Relaxed crystal structures

ZrSi6 (R-3m), relaxed in r2SCAN:
{"group": "R-3m", "cell": {"a": 3.736, "c": 33.361}, "sites": [["Zr", "3a", 0, 0, 0], ["Si", "6c", 0, 0, 0.0843], ["Si", "6c", 0, 0, 0.1544], ["Si", "6c", 0, 0, 0.3884]]}

ZrSi6 (Cmcm), relaxed in r2SCAN:
{"group": "Cmcm", "cell": {"a": 3.776, "b": 37.86, "c": 3.69}, "sites": [["Zr", "4c", 0, 0.1941, 0.25], ["Si", "4c", 0, 0.7493, 0.25], ["Si", "4c", 0, 0.3316, 0.25], ["Si", "4c", 0, 0.6288, 0.25], ["Si", "4c", 0, 0.0921, 0.25], ["Si", "4c", 0, 0.945, 0.25], ["Si", "4c", 0, 0.4814, 0.25]]}

ZrSi6 (Pmma), relaxed in r2SCAN:
{"group": "Pmma", "cell": {"a": 3.715, "b": 3.777, "c": 17.863}, "sites": [["Zr", "2e", 0.25, 0, 0.0895], ["Si", "2f", 0.25, 0.5, 0.957], ["Si", "2f", 0.25, 0.5, 0.1981], ["Si", "2e", 0.25, 0, 0.7894], ["Si", "2f", 0.25, 0.5, 0.701], ["Si", "2f", 0.25, 0.5, 0.3833], ["Si", "2e", 0.25, 0, 0.4608]]}

ZrSi6 (Cmcm), relaxed in r2SCAN:
{"group": "Cmcm", "cell": {"a": 3.793, "b": 36.877, "c": 3.882}, "sites": [["Zr", "4c", 0, 0.7773, 0.25], ["Si", "4c", 0, 0.7043, 0.25], ["Si", "4c", 0, 0.1642, 0.25], ["Si", "4c", 0, 0.8713, 0.25], ["Si", "4c", 0, 0.4082, 0.25], ["Si", "4c", 0, 0.5556, 0.25], ["Si", "4c", 0, 0.0182, 0.25]]}

ZrSi6 (I41/amd), relaxed in r2SCAN:
{"group": "I4_1/amd", "origin": 1, "cell": {"a": 3.727, "c": 37.898}, "sites": [["Zr", "4a", 0, 0, 0], ["Si", "8e", 0, 0, 0.4691], ["Si", "8e", 0, 0, 0.318], ["Si", "8e", 0, 0, 0.1065]]}

ZrSi6 (C2/m), relaxed in r2SCAN:
{"group": "C2/m", "cell": {"a": 27.994, "b": 3.776, "c": 5.216, "beta": 96.71}, "sites": [["Zr", "4i", 0.2418, 0, 0.7502], ["Si", "4i", 0.1847, 0, 0.2069], ["Si", "4i", 0.6781, 0, 0.5072], ["Si", "4i", 0.1082, 0, 0.9505], ["Si", "4i", 0.6056, 0, 0.6855], ["Si", "4i", 0.0358, 0, 0.1429], ["Si", "4i", 0.535, 0, 0.4001]]}

Zr2Si7 (C2/m), relaxed in r2SCAN:
{"group": "C2/m", "cell": {"a": 34.05, "b": 3.775, "c": 5.339, "beta": 90.04}, "sites": [["Zr", "4i", 0.1859, 0, 0.6313], ["Zr", "4i", 0.7134, 0, 0.1248], ["Si", "4i", 0.2574, 0, 0.3628], ["Si", "4i", 0.1496, 0, 0.1044], ["Si", "4i", 0.6411, 0, 0.3802], ["Si", "4i", 0.0883, 0, 0.8817], ["Si", "4i", 0.5849, 0, 0.6227], ["Si", "4i", 0.0291, 0, 0.122], ["Si", "4i", 0.5282, 0, 0.3775]]}

ZrSi6 (Cmcm), relaxed in r2SCAN:
{"group": "Cmcm", "cell": {"a": 3.813, "b": 186.005, "c": 3.829}, "sites": [["Zr", "4c", 0, 0.8085, 0.25], ["Zr", "4c", 0, 0.7025, 0.25], ["Zr", "4c", 0, 0.2178, 0.25], ["Zr", "4c", 0, 0.2709, 0.25], ["Zr", "4c", 0, 0.7556, 0.25], ["Si", "4c", 0, 0.7409, 0.25], ["Si", "4c", 0, 0.2325, 0.25], ["Si", "4c", 0, 0.2857, 0.25], ["Si", "4c", 0, 0.794, 0.25], ["Si", "4c", 0, 0.6879, 0.25], ["Si", "4c", 0, 0.1799, 0.25], ["Si", "4c", 0, 0.8272, 0.25], ["Si", "4c", 0, 0.3345, 0.25], ["Si", "4c", 0, 0.6582, 0.25], ["Si", "4c", 0, 0.1508, 0.25], ["Si", "4c", 0, 0.8565, 0.25], ["Si", "4c", 0, 0.3639, 0.25], ["Si", "4c", 0, 0.6287, 0.25], ["Si", "4c", 0, 0.1214, 0.25], ["Si", "4c", 0, 0.886, 0.25], ["Si", "4c", 0, 0.3933, 0.25], ["Si", "4c", 0, 0.5993, 0.25], ["Si", "4c", 0, 0.092, 0.25], ["Si", "4c", 0, 0.9154, 0.25], ["Si", "4c", 0, 0.4228, 0.25], ["Si", "4c", 0, 0.5699, 0.25], ["Si", "4c", 0, 0.0625, 0.25], ["Si", "4c", 0, 0.9448, 0.25], ["Si", "4c", 0, 0.4522, 0.25], ["Si", "4c", 0, 0.5405, 0.25], ["Si", "4c", 0, 0.0331, 0.25], ["Si", "4c", 0, 0.9742, 0.25], ["Si", "4c", 0, 0.4816, 0.25], ["Si", "4c", 0, 0.511, 0.25], ["Si", "4c", 0, 0.0037, 0.25]]}

ZrSi6 (Cmcm), relaxed in r2SCAN:
{"group": "Cmcm", "cell": {"a": 3.776, "b": 111.322, "c": 3.733}, "sites": [["Zr", "4c", 0, 0.1653, 0.25], ["Zr", "4c", 0, 0.2967, 0.25], ["Zr", "4c", 0, 0.7309, 0.25], ["Si", "4c", 0, 0.0312, 0.25], ["Si", "4c", 0, 0.0809, 0.25], ["Si", "4c", 0, 0.1308, 0.25], ["Si", "4c", 0, 0.21, 0.25], ["Si", "4c", 0, 0.25, 0.25], ["Si", "4c", 0, 0.3434, 0.25], ["Si", "4c", 0, 0.3941, 0.25], ["Si", "4c", 0, 0.444, 0.25], ["Si", "4c", 0, 0.4937, 0.25], ["Si", "4c", 0, 0.5435, 0.25], ["Si", "4c", 0, 0.5933, 0.25], ["Si", "4c", 0, 0.6432, 0.25], ["Si", "4c", 0, 0.6839, 0.25], ["Si", "4c", 0, 0.7761, 0.25], ["Si", "4c", 0, 0.8158, 0.25], ["Si", "4c", 0, 0.8817, 0.25], ["Si", "4c", 0, 0.9316, 0.25], ["Si", "4c", 0, 0.9814, 0.25]]}
